Relaxed crystal structures

Cu2O (Fd-3m), relaxed in r2SCAN:
{"group": "Fd-3m", "origin": 2, "cell": {"a": 8.374}, "sites": [["Cu", "16c", 0, 0, 0], ["O", "8a", 0.125, 0.125, 0.125]]}
